Relaxed surfaces of ScMo2Tc2Ti2 (R-3m)

Miller indices refer to the conventional cell with roughly a = 4.4 Å, c = 19.9 Å. A slab's termination, or an adsorbate's site, needn't be the most stable one. Unless it was free, the lattice is the bulk crystal's, which may come from another functional.

A (0001) slab (4 Mo, 2 Sc, 4 Tc and 4 Ti atoms), relaxed in r2SCAN with the first 6 atoms held:
14
Lattice="4.4103 0 0 -2.2052 3.8195 0 0 0 27.0186" pbc="T T F"
Mo 0 2.546 11.083
Ti 2.205 1.273 12.24
Tc 0 0 12.985
Sc 0 2.546 14.033
Tc 2.205 1.273 15.081
Ti 0 0 15.827
Sc 0 0 7.452
Tc 0 2.546 8.539
Ti 2.205 1.273 9.31
Mo 0 0 10.343
Mo 0 2.546 16.974
Mo 2.205 1.273 17.712
Ti 0 0 18.707
Tc 0 2.546 19.36

A (0001) slab (8 Mo, 4 Sc, 8 Tc and 8 Ti atoms), relaxed in r2SCAN:
28
Lattice="4.4103 0 0 0 7.6389 0 0 0 28.0665" pbc="T T F"
Sc 0 0.006 7.543
Tc 0 2.564 8.636
Tc 2.205 6.332 8.595
Ti 2.205 1.267 9.314
Ti 0 5.115 9.37
Mo 2.205 3.817 10.365
Mo 0 7.636 10.355
Mo 0 2.54 11.058
Mo 2.205 6.364 11.094
Ti 2.205 1.273 12.264
Ti 0 5.089 12.266
Tc 0 0 12.981
Tc 2.205 3.817 12.975
Sc 0 2.544 14.035
Sc 2.205 6.368 14.032
Tc 2.205 1.273 15.086
Tc 0 5.095 15.091
Ti 0 0 15.802
Ti 2.205 3.823 15.8
Mo 0 2.548 16.973
Mo 2.205 6.372 17.008
Mo 2.205 1.276 17.711
Mo 0 5.095 17.701
Ti 2.205 3.797 18.696
Ti 0 0.006 18.752
Tc 2.205 6.348 19.431
Tc 0 2.58 19.472
Sc 2.205 1.267 20.523

A (11-20) slab (10 Mo, 5 Sc, 10 Tc and 10 Ti atoms), relaxed in r2SCAN:
35
Lattice="7.0585 0 0 -2.7557 7.1246 0 0 0 23.7207" pbc="T T F"
Sc 0 0 7.357
Mo 2.87 1.077 7.544
Tc 5.089 2.052 7.533
Tc -0.786 5.073 7.533
Mo 1.432 6.047 7.544
Ti 0.704 3.053 7.56
Ti 3.599 4.072 7.56
Tc 0.48 1.553 9.611
Tc 3.823 5.571 9.611
Ti 4.913 0.515 9.654
Mo 2.968 2.491 9.663
Sc -1.378 3.562 9.718
Mo 1.335 4.634 9.663
Ti -0.61 6.61 9.654
Sc 0 0 11.86
Mo 2.746 1.069 11.86
Tc 5.173 1.981 11.86
Ti 0.762 3.015 11.86
Ti 3.54 4.11 11.86
Tc -0.87 5.144 11.86
Mo 1.557 6.055 11.86
Sc -1.378 3.562 14.003
Ti 4.913 0.515 14.067
Tc 0.48 1.553 14.11
Mo 2.968 2.491 14.057
Mo 1.335 4.634 14.057
Tc 3.823 5.571 14.11
Ti -0.61 6.61 14.067
Mo 2.87 1.077 16.177
Tc 5.089 2.052 16.188
Ti 0.704 3.053 16.16
Ti 3.599 4.072 16.16
Tc -0.786 5.073 16.188
Mo 1.432 6.047 16.177
Sc 0 0 16.364

A (01-12) slab (16 Mo, 8 Sc, 16 Tc and 16 Ti atoms), relaxed in r2SCAN:
56
Lattice="4.4103 0 0 0 14.1171 0 0 0 29.1491" pbc="T T F"
Sc 0 0.218 7.42
Ti 2.205 12.152 8.1
Ti 2.205 5.177 8.157
Mo 0 9.902 8.645
Mo 0 2.933 8.669
Tc 2.205 0.561 8.948
Tc 2.205 7.592 9.116
Tc 0 12.299 9.348
Tc 0 5.271 9.431
Mo 2.205 10.048 9.908
Mo 2.205 3.036 9.954
Ti 0 0.833 10.447
Ti 0 7.858 10.451
Sc 2.205 12.791 11.019
Sc 2.205 5.722 11.09
Ti 0 10.61 11.528
Ti 0 3.558 11.58
Mo 2.205 1.388 12.085
Mo 2.205 8.439 12.087
Tc 0 13.258 12.546
Tc 0 6.182 12.611
Tc 2.205 3.787 13.035
Tc 2.205 10.843 12.975
Mo 0 1.561 13.517
Mo 0 8.618 13.494
Ti 2.205 13.51 14.033
Ti 2.205 6.437 14.069
Sc 0 11.366 14.54
Sc 0 4.298 14.609
Ti 2.205 2.154 15.116
Ti 2.205 9.227 15.08
Mo 0 14.103 15.632
Mo 0 7.046 15.655
Tc 2.205 11.878 16.114
Tc 2.205 4.822 16.174
Tc 0 9.482 16.538
Tc 0 2.406 16.603
Mo 2.205 0.16 17.064
Mo 2.205 7.226 17.062
Ti 0 5.055 17.622
Ti 0 12.106 17.569
Sc 2.205 2.873 18.13
Sc 2.205 9.942 18.059
Ti 0 0.714 18.702
Ti 0 7.807 18.698
Mo 2.205 5.616 19.242
Mo 2.205 12.628 19.195
Tc 0 10.393 19.718
Tc 0 3.365 19.801
Tc 2.205 8.072 20.033
Tc 2.205 0.986 20.201
Mo 0 5.762 20.504
Mo 0 12.731 20.48
Ti 2.205 3.513 21.049
Ti 2.205 10.488 20.992
Sc 0 1.329 21.729

A (01-15) slab (8 Mo, 4 Sc, 8 Tc and 8 Ti atoms), relaxed in r2SCAN:
28
Lattice="4.4103 0 0 2.2052 9.1576 0 0 0 25.3413" pbc="T T F"
Tc 2.205 1.322 7.642
Mo 4.41 3.322 8.083
Ti 2.205 5.527 8.331
Sc 4.41 7.818 8.403
Ti 4.41 0.77 8.932
Mo 2.205 2.962 9.347
Tc 4.41 5.236 9.591
Tc 2.205 7.52 10.064
Mo 2.205 0.616 10.606
Ti 4.41 2.86 11.02
Sc 2.205 5.073 11.319
Ti 4.41 7.245 11.586
Mo 4.41 0.255 12
Tc 2.205 2.508 12.427
Tc 4.411 4.917 12.915
Mo 2.206 7.17 13.341
Ti 2.205 0.18 13.756
Sc 4.41 2.353 14.023
Ti 2.205 4.565 14.321
Mo 4.411 6.81 14.736
Tc 2.205 9.063 15.278
Tc 2.205 2.19 15.751
Mo 4.411 4.464 15.994
Ti 2.205 6.655 16.409
Sc 4.41 8.765 16.938
Ti 4.41 1.898 17.01
Mo 2.205 4.103 17.258
Tc 4.41 6.103 17.699

A (10-14) slab (8 Mo, 4 Sc, 8 Tc and 8 Ti atoms), relaxed in r2SCAN:
28
Lattice="4.4103 0 0 0 8.3231 0 0 0 26.3951" pbc="T T F"
Mo 0 4.852 7.774
Ti 2.205 6.551 7.971
Tc 0 7.888 8.329
Sc 2.205 1.365 8.413
Tc 0 2.881 9.132
Ti 2.205 4.228 9.621
Mo 0 5.886 9.954
Mo 2.205 7.315 10.447
Ti 0 0.645 10.675
Tc 2.205 1.991 11.281
Sc 0 3.605 11.74
Tc 2.205 5.232 12.049
Ti 0 6.624 12.607
Mo 2.205 0.011 12.868
Mo 0 1.301 13.527
Ti 2.205 3.011 13.788
Tc 0 4.403 14.346
Sc 2.205 6.03 14.655
Tc 0 7.645 15.115
Ti 2.205 0.668 15.72
Mo 0 2.32 15.949
Mo 2.205 3.749 16.441
Ti 0 5.407 16.774
Tc 2.205 6.754 17.264
Sc 0 8.271 17.982
Tc 2.205 1.748 18.066
Ti 0 3.084 18.424
Mo 2.205 4.783 18.622

A (10-17) slab (10 Mo, 5 Sc, 10 Tc and 10 Ti atoms), relaxed in r2SCAN:
35
Lattice="4.4103 0 0 -2.2052 11.0799 0 0 0 24.1846" pbc="T T F"
Sc 0 7.949 7.39
Mo 0 1.724 7.599
Ti 0 4.766 7.583
Tc 2.205 9.635 7.613
Mo 2.205 3.074 7.724
Tc 2.205 6.209 7.665
Ti 0 11.064 7.771
Mo 2.205 4.8 9.721
Ti 2.205 7.953 9.681
Tc 2.205 1.596 9.79
Ti 0 3.088 9.893
Mo 0 6.242 9.859
Tc 0 9.397 9.891
Sc 2.205 11.047 9.894
Tc 0 4.733 11.978
Mo 0 7.903 11.951
Sc 2.205 3.072 12.092
Ti 2.205 6.193 12.118
Ti 0 11.032 12.066
Tc 0 1.412 12.206
Mo 2.205 9.321 12.234
Ti 0 3.057 14.291
Sc 0 6.177 14.29
Tc 2.205 7.827 14.293
Mo 2.205 10.982 14.326
Tc 2.205 4.548 14.394
Mo 2.205 1.344 14.464
Ti 0 9.271 14.504
Ti 2.205 6.16 16.414
Mo 2.205 3.07 16.461
Tc 0 11.015 16.519
Ti 0 1.378 16.601
Mo 0 4.42 16.585
Tc 0 7.589 16.572
Sc 2.205 9.275 16.795

A (01-18) slab (20 Mo, 10 Sc, 20 Tc and 20 Ti atoms), relaxed in r2SCAN:
70
Lattice="8.8207 0 0 0 12.1276 0 0 0 25.2667" pbc="T T F"
Sc 0 12.088 7.47
Tc 4.41 0.26 7.999
Mo 2.157 4.787 8.04
Mo 6.66 4.784 8.046
Tc 8.814 9.596 8.218
Ti 2.234 2.072 8.448
Ti 6.589 2.066 8.45
Ti 4.412 6.724 8.844
Ti 8.815 7.132 8.756
Tc 2.242 11.731 9.017
Tc 6.576 11.728 9.021
Mo 4.414 4.11 9.149
Mo 8.818 4.071 9.144
Sc 2.328 9.006 9.35
Sc 6.49 9.005 9.37
Mo 8.819 1.537 9.915
Mo 4.412 1.597 10.016
Tc 2.199 6.198 9.966
Tc 6.619 6.195 9.977
Ti 8.817 10.919 10.335
Ti 4.411 10.999 10.45
Ti 2.206 3.649 10.808
Ti 6.616 3.629 10.816
Tc 4.412 8.365 10.992
Tc 8.815 8.411 10.992
Mo 2.178 0.886 11.247
Mo 6.639 0.885 11.26
Sc 4.427 5.698 11.627
Sc 8.806 5.737 11.578
Mo 2.214 10.492 11.965
Mo 6.607 10.498 11.989
Tc 8.811 3.009 12.111
Tc 4.42 3.016 12.174
Ti 2.216 7.779 12.335
Ti 6.61 7.789 12.369
Ti 0.006 0.428 12.897
Ti 4.4 0.438 12.932
Tc 2.195 5.201 13.093
Tc 6.625 5.208 13.156
Mo 0.009 9.846 13.277
Mo 4.401 9.852 13.302
Sc 2.189 2.519 13.64
Sc 6.63 2.479 13.689
Mo 4.438 7.33 14.02
Mo 8.797 7.331 14.006
Tc 6.621 11.933 14.275
Tc 2.203 11.979 14.275
Ti -0.001 4.588 14.451
Ti 4.409 4.567 14.459
Ti 2.205 9.345 14.816
Ti 6.619 9.425 14.931
Tc 4.416 2.018 15.301
Tc 8.817 2.021 15.29
Mo 2.204 6.619 15.25
Mo 6.617 6.68 15.351
Sc 0.125 11.339 15.896
Sc 4.288 11.338 15.917
Mo 2.202 4.106 16.117
Mo 6.618 4.145 16.122
Tc 0.039 8.616 16.246
Tc 4.373 8.613 16.25
Ti 2.204 1.492 16.423
Ti 6.622 1.084 16.511
Ti 4.381 6.144 16.818
Ti 0.026 6.15 16.817
Tc 6.622 10.748 17.049
Mo 4.459 3.429 17.227
Mo 8.776 3.433 17.221
Tc 2.206 7.956 17.268
Sc 6.616 8.256 17.797

A (1 0 -1 10) slab (24 Mo, 12 Sc, 24 Tc and 24 Ti atoms), relaxed in r2SCAN:
84
Lattice="4.4103 0 0 0 28.6657 0 0 0 25.4259" pbc="T T F"
Sc 0 0.013 7.531
Tc 2.205 26.967 7.905
Ti 0 11.142 8.027
Tc 2.205 12.589 8.024
Ti 0 25.537 8.014
Mo 2.205 9.51 8.403
Mo 2.205 23.853 8.406
Mo 0 8.141 8.467
Mo 0 22.5 8.478
Tc 0 5.024 8.937
Ti 2.205 6.443 8.899
Ti 2.205 20.785 8.935
Sc 2.205 3.322 9.003
Tc 0 19.345 9.014
Sc 2.205 17.65 9.061
Tc 0 1.756 9.575
Tc 0 15.98 9.601
Ti 2.205 0.262 9.7
Ti 2.205 14.549 9.717
Mo 0 12.927 10.012
Mo 0 27.319 10.04
Mo 2.205 25.864 10.127
Mo 2.205 11.486 10.15
Ti 0 24.195 10.536
Tc 2.205 8.359 10.644
Ti 0 9.84 10.559
Tc 2.205 22.702 10.647
Sc 0 6.753 10.995
Sc 0 21.105 11.011
Ti 0 3.689 11.33
Tc 2.205 5.134 11.258
Ti 0 18.017 11.323
Tc 2.205 19.471 11.301
Mo 2.205 2.054 11.823
Mo 0 14.922 11.83
Mo 2.205 16.377 11.818
Mo 0 0.6 11.867
Ti 2.205 13.24 12.288
Ti 2.205 27.611 12.299
Tc 0 11.788 12.377
Tc 0 26.139 12.374
Sc 2.205 10.162 12.727
Sc 2.205 24.527 12.699
Tc 0 22.901 13.049
Ti 2.205 7.078 13.127
Tc 0 8.551 13.052
Ti 2.205 21.449 13.138
Mo 2.205 3.969 13.603
Mo 0 5.423 13.559
Mo 2.205 18.312 13.608
Mo 0 19.767 13.596
Ti 0 2.334 14.096
Tc 2.205 15.218 14.125
Ti 0 16.672 14.103
Tc 2.205 0.89 14.168
Sc 0 13.584 14.415
Sc 0 27.936 14.431
Tc 2.205 11.987 14.779
Tc 2.205 26.33 14.782
Ti 0 10.494 14.89
Ti 0 24.85 14.867
Mo 2.205 8.825 15.299
Mo 2.205 23.203 15.276
Mo 0 7.37 15.386
Mo 0 21.762 15.414
Ti 2.205 5.762 15.726
Ti 2.205 20.14 15.709
Tc 0 18.709 15.825
Tc 0 4.268 15.851
Sc 2.205 2.702 16.423
Tc 0 15.344 16.412
Sc 2.205 17.039 16.365
Tc 0 0.999 16.489
Ti 2.205 13.904 16.491
Ti 2.205 28.246 16.527
Mo 0 12.189 16.948
Mo 2.205 10.836 17.02
Mo 2.205 25.179 17.023
Mo 0 26.548 16.959
Ti 0 9.152 17.412
Tc 2.205 22.1 17.402
Ti 0 23.547 17.399
Tc 2.205 7.722 17.521
Sc 0 6.011 17.895

A (02-27) slab (14 Mo, 7 Sc, 14 Tc and 14 Ti atoms), relaxed in r2SCAN with the first 28 atoms held:
49
Lattice="4.4103 0 0 2.2052 15.8991 0 0 0 25.9216" pbc="T T F"
Tc 4.41 0.302 10.504
Ti 2.205 11.675 10.515
Mo 4.41 13.912 10.492
Tc 2.205 2.751 10.624
Mo 4.41 5.04 10.636
Ti 2.205 7.277 10.613
Sc 4.41 9.476 10.564
Sc 2.205 0.456 12.146
Ti 4.41 2.655 12.097
Mo 2.205 4.892 12.073
Tc 4.41 7.181 12.085
Tc 2.205 9.63 12.206
Mo 4.41 11.919 12.218
Ti 2.205 14.156 12.195
Sc 2.205 7.335 13.727
Ti 4.41 9.534 13.678
Mo 2.205 11.771 13.655
Tc 4.41 14.06 13.667
Tc 4.41 0.61 13.787
Mo 2.205 2.899 13.799
Ti 4.41 5.136 13.776
Mo 4.41 2.751 15.236
Tc 2.205 5.04 15.248
Ti 2.205 0.514 15.26
Sc 2.205 14.214 15.309
Tc 4.41 7.49 15.369
Mo 2.205 9.778 15.381
Ti 4.41 12.015 15.358
Tc 4.41 5.174 7.608
Ti 4.41 9.664 7.573
Mo 2.205 7.396 7.66
Tc 2.205 9.473 8.844
Sc 4.41 2.704 8.921
Mo 4.41 7.137 8.924
Ti 2.205 4.94 8.951
Tc 4.41 11.722 9.102
Ti 2.205 0.387 9.204
Mo 2.205 14.007 9.216
Ti 2.205 7.419 16.682
Mo 4.41 9.629 16.672
Mo 4.41 0.671 16.919
Ti 2.205 2.896 16.908
Tc 2.205 11.926 16.919
Sc 4.41 5.109 16.957
Tc 4.41 14.278 17.03
Mo 2.205 0.536 18.219
Tc 4.41 2.618 18.269
Ti 2.205 14.134 18.303
Sc 4.41 11.878 18.497

A (11-23) slab (20 Mo, 10 Sc, 20 Tc and 20 Ti atoms), relaxed in r2SCAN:
70
Lattice="7.6389 0 0 -2.5463 13.8855 0 0 0 25.3549" pbc="T T F"
Sc 5.058 13.846 7.509
Tc 2.513 12.693 7.95
Tc 3.857 5.869 8.009
Ti 1.326 5.307 8.19
Ti 0.013 12.066 8.194
Mo 6.387 4.08 8.504
Mo 5.115 11.019 8.502
Mo 3.875 3.657 8.649
Mo 2.614 10.499 8.677
Ti -0.062 9.253 9.029
Ti 1.224 2.444 9.068
Tc 6.422 1.755 9.185
Tc 5.193 8.693 9.234
Sc 3.842 0.712 9.421
Sc 2.601 7.673 9.543
Tc 0.016 6.687 9.831
Tc -1.274 13.626 9.78
Ti 5.115 5.925 10.137
Ti 3.807 12.838 10.122
Mo 2.563 4.901 10.483
Mo 1.269 11.789 10.482
Mo -0.012 4.176 10.704
Mo -1.286 11.088 10.734
Ti 5.093 3.115 11.034
Ti 3.829 10.057 11.081
Tc 2.548 2.367 11.251
Tc 1.262 9.289 11.304
Sc 0.012 1.381 11.635
Sc -1.248 8.332 11.686
Tc 5.09 0.418 11.917
Tc 3.839 7.367 11.981
Ti 1.294 6.659 12.196
Ti 0.012 13.59 12.166
Mo 6.376 5.54 12.578
Mo 5.106 12.488 12.572
Mo 3.809 4.905 12.777
Mo 2.533 11.843 12.783
Ti 1.252 3.786 13.159
Ti -0.012 10.74 13.189
Tc 6.346 3.078 13.374
Tc 5.095 10.027 13.438
Sc 3.794 2.113 13.668
Sc 2.534 9.064 13.72
Tc 1.285 1.155 14.051
Tc -0.002 8.078 14.104
Ti 6.356 0.388 14.274
Ti 5.092 7.33 14.321
Mo 1.286 13.242 14.62
Mo 2.559 6.269 14.651
Mo -0.017 5.544 14.872
Mo -1.269 12.541 14.873
Ti 5.07 4.52 15.218
Ti 3.832 11.492 15.233
Tc 2.53 3.758 15.524
Tc 1.274 10.704 15.574
Sc -0.054 2.772 15.812
Sc -1.295 9.732 15.934
Tc 4.992 1.752 16.121
Tc 3.763 8.69 16.17
Ti 2.608 1.192 16.326
Ti 1.322 8 16.287
Mo 6.31 6.788 16.706
Mo 5.025 13.832 16.678
Mo 3.798 6.364 16.85
Mo 2.524 13.312 16.852
Ti 1.22 5.138 17.165
Ti -0.013 12.265 17.161
Tc 6.328 4.575 17.346
Tc 5.126 11.637 17.405
Sc 2.581 10.484 17.846

A (11-26) slab (12 Mo, 6 Sc, 12 Tc and 12 Ti atoms), relaxed in r2SCAN with the first 16 atoms held:
42
Lattice="7.6389 0 0 2.5463 7.924 0 0 0 25.4991" pbc="T T F"
Mo 8.912 4.806 10.721
Tc 5.093 1.431 11.114
Ti 3.819 5.766 11.365
Ti 7.639 2.05 11.529
Tc 6.366 6.386 11.78
Mo 2.546 3.011 12.173
Sc 8.912 7.257 12.363
Mo 5.093 3.578 12.553
Tc 1.273 0.203 12.946
Ti 7.639 4.539 13.197
Ti 3.819 0.823 13.361
Tc 2.546 5.159 13.612
Mo 6.366 1.784 14.005
Sc 5.093 6.029 14.195
Mo 1.273 2.351 14.385
Tc 7.639 6.9 14.778
Tc 5.155 4.028 7.647
Ti 1.479 0.49 7.796
Ti 7.56 4.433 7.983
Tc 3.541 0.891 8.19
Sc 6.301 1.773 8.613
Mo 2.587 5.523 8.665
Mo 5.111 6.022 8.924
Tc 1.256 2.661 9.235
Ti 7.607 6.998 9.61
Ti 3.827 3.323 9.698
Tc 2.536 7.615 9.896
Mo 6.365 4.19 10.329
Sc 2.531 0.571 10.588
Ti 3.8 3.3 15.067
Ti 2.545 7.548 15.178
Tc 6.358 3.966 15.557
Mo 2.539 0.515 15.789
Sc 8.947 4.81 16.107
Mo 5.133 1.132 16.212
Tc 3.865 5.676 16.638
Ti 7.686 2.028 16.745
Ti 6.331 6.278 16.877
Tc 2.6 2.613 17.148
Mo 9.084 7.465 17.582
Mo 3.763 7.804 17.833
Sc 5.044 3.525 17.874

A (21-37) slab (16 Mo, 8 Sc, 16 Tc and 16 Ti atoms), relaxed in r2SCAN:
56
Lattice="9.4194 0 0 -2.1919 9.1608 0 0 0 24.0134" pbc="T T F"
Sc 4.182 6.255 7.469
Ti 7.827 2.302 7.626
Tc 3.498 3.405 7.624
Mo 0.016 7.29 7.606
Ti 2.651 1.274 7.688
Tc 4.649 9.135 7.699
Mo -1.062 5.118 7.752
Sc 7.223 9.117 8.677
Mo 5.169 1.277 8.788
Tc 0.653 2.674 8.795
Ti 1.472 5.141 8.786
Tc 6.572 6.461 8.773
Ti 5.684 3.982 8.933
Mo 2.042 7.893 8.88
Tc 2.426 0.2 9.981
Ti 4.594 8.095 9.984
Mo 7.384 1.622 10.116
Sc 3.081 2.862 10.143
Mo 8.252 4.141 10.053
Tc 3.73 5.534 10.057
Ti -0.572 6.811 10.114
Ti 0.457 1.717 11.291
Tc 5.547 3.084 11.346
Mo 1.944 6.951 11.311
Ti 4.707 0.542 11.38
Mo 1.031 4.483 11.434
Sc 6.178 5.745 11.389
Tc 6.844 8.403 11.366
Mo 7.229 0.678 12.579
Ti 3.553 4.619 12.633
Tc -0.776 5.919 12.647
Sc -0.11 8.577 12.625
Tc 2.713 2.077 12.667
Ti 7.803 3.444 12.722
Mo 4.125 7.371 12.702
Sc 5.178 2.3 13.87
Mo 0.876 3.539 13.897
Ti 6.64 7.511 13.899
Mo 0.008 1.021 13.96
Tc 5.834 4.961 14.032
Ti 1.474 6.227 14.029
Tc 2.339 8.788 13.956
Ti 2.576 1.179 15.081
Mo 4.026 6.429 15.133
Ti 6.788 0.021 15.227
Tc 7.607 2.487 15.219
Mo 3.091 3.884 15.226
Tc -0.504 7.861 15.24
Sc -1.155 5.205 15.336
Mo 9.322 0.043 16.261
Ti 5.609 3.887 16.325
Tc 1.419 5.188 16.314
Tc 4.762 1.756 16.389
Ti 0.433 2.859 16.387
Mo 6.052 7.032 16.407
Sc 1.886 8.067 16.544

A (02-21) slab (12 Mo, 6 Sc, 12 Tc and 12 Ti atoms), relaxed in r2SCAN:
42
Lattice="4.4103 0 0 -2.2052 13.2279 0 0 0 26.0168" pbc="T T F"
Ti 0 11.495 7.544
Tc 2.205 0.826 7.94
Mo 2.205 3.201 8.134
Sc 2.205 6.46 8.214
Mo 2.205 9.573 8.627
Tc 2.205 12.004 8.747
Ti 0 1.52 9.105
Ti 0 4.447 9.378
Tc 0 7.396 9.573
Mo 0 9.997 9.85
Sc 0 12.871 10.259
Mo 2.205 2.511 10.451
Tc 2.205 5.192 10.584
Ti 2.205 7.996 10.9
Ti 2.205 10.949 11.283
Tc 0 0.524 11.572
Mo 0 3.136 11.803
Sc 0 6.071 11.998
Mo 0 9.009 12.349
Tc 0 11.561 12.649
Ti 2.205 1.158 12.932
Ti 2.205 4.17 13.085
Tc 2.205 6.995 13.368
Mo 2.205 9.546 13.668
Sc 2.205 12.485 14.019
Mo 0 2.192 14.214
Tc 0 4.804 14.445
Ti 0 7.606 14.734
Ti 0 10.559 15.116
Tc 2.205 0.135 15.433
Mo 2.205 2.817 15.566
Sc 2.205 5.684 15.758
Mo 2.205 8.558 16.166
Tc 2.205 11.159 16.444
Ti 0 0.881 16.638
Ti 0 3.807 16.912
Tc 0 6.551 17.27
Mo 0 8.982 17.39
Sc 0 12.095 17.803
Mo 2.205 2.126 17.883
Tc 2.205 4.501 18.077
Ti 2.205 7.06 18.473

A (10-10) slab (18 Mo, 9 Sc, 18 Tc and 18 Ti atoms), relaxed in r2SCAN:
63
Lattice="4.4103 0 0 0 19.7498 0 0 0 25.0852" pbc="T T F"
Sc 0 19.724 7.397
Mo 0 3.011 7.582
Tc 0 5.291 7.581
Ti 0 11.378 7.607
Mo 0 16.515 7.601
Ti 0 8.427 7.702
Tc 0 14.216 7.65
Tc 2.205 1.011 8.657
Mo 2.205 3.629 8.728
Sc 2.205 6.523 8.712
Tc 2.205 12.153 8.693
Ti 2.205 14.931 8.746
Mo 2.205 9.57 8.812
Ti 2.205 17.873 8.776
Ti 0 1.797 9.908
Tc 0 18.716 9.892
Ti 0 4.746 10.003
Tc 0 7.624 9.96
Mo 0 10.295 9.996
Mo 0 16.051 10.002
Sc 0 13.179 10.054
Mo 2.205 2.951 11.24
Sc 2.205 19.734 11.219
Tc 2.205 5.559 11.272
Ti 2.205 8.393 11.299
Ti 2.205 11.404 11.305
Tc 2.205 14.206 11.309
Mo 2.205 16.801 11.296
Tc 0 1.038 12.499
Mo 0 3.6 12.534
Sc 0 6.583 12.543
Ti 0 17.961 12.49
Mo 0 9.566 12.551
Tc 0 12.129 12.586
Ti 0 14.955 12.596
Ti 2.205 1.763 13.78
Ti 2.205 4.774 13.786
Tc 2.205 7.607 13.813
Mo 2.205 10.216 13.846
Mo 2.205 16.116 13.789
Tc 2.205 18.711 13.776
Sc 2.205 13.182 13.866
Sc 0 19.737 15.031
Mo 0 2.872 15.09
Tc 0 5.542 15.126
Ti 0 8.421 15.082
Mo 0 16.866 15.084
Ti 0 11.369 15.177
Tc 0 14.201 15.193
Mo 2.205 3.597 16.273
Ti 2.205 15.044 16.309
Ti 2.205 17.985 16.339
Tc 2.205 1.013 16.392
Sc 2.205 6.643 16.373
Mo 2.205 9.537 16.357
Tc 2.205 12.155 16.429
Ti 0 4.739 17.383
Tc 0 18.701 17.435
Ti 0 1.789 17.479
Tc 0 7.875 17.504
Mo 0 10.156 17.503
Mo 0 16.401 17.485
Sc 0 13.192 17.688
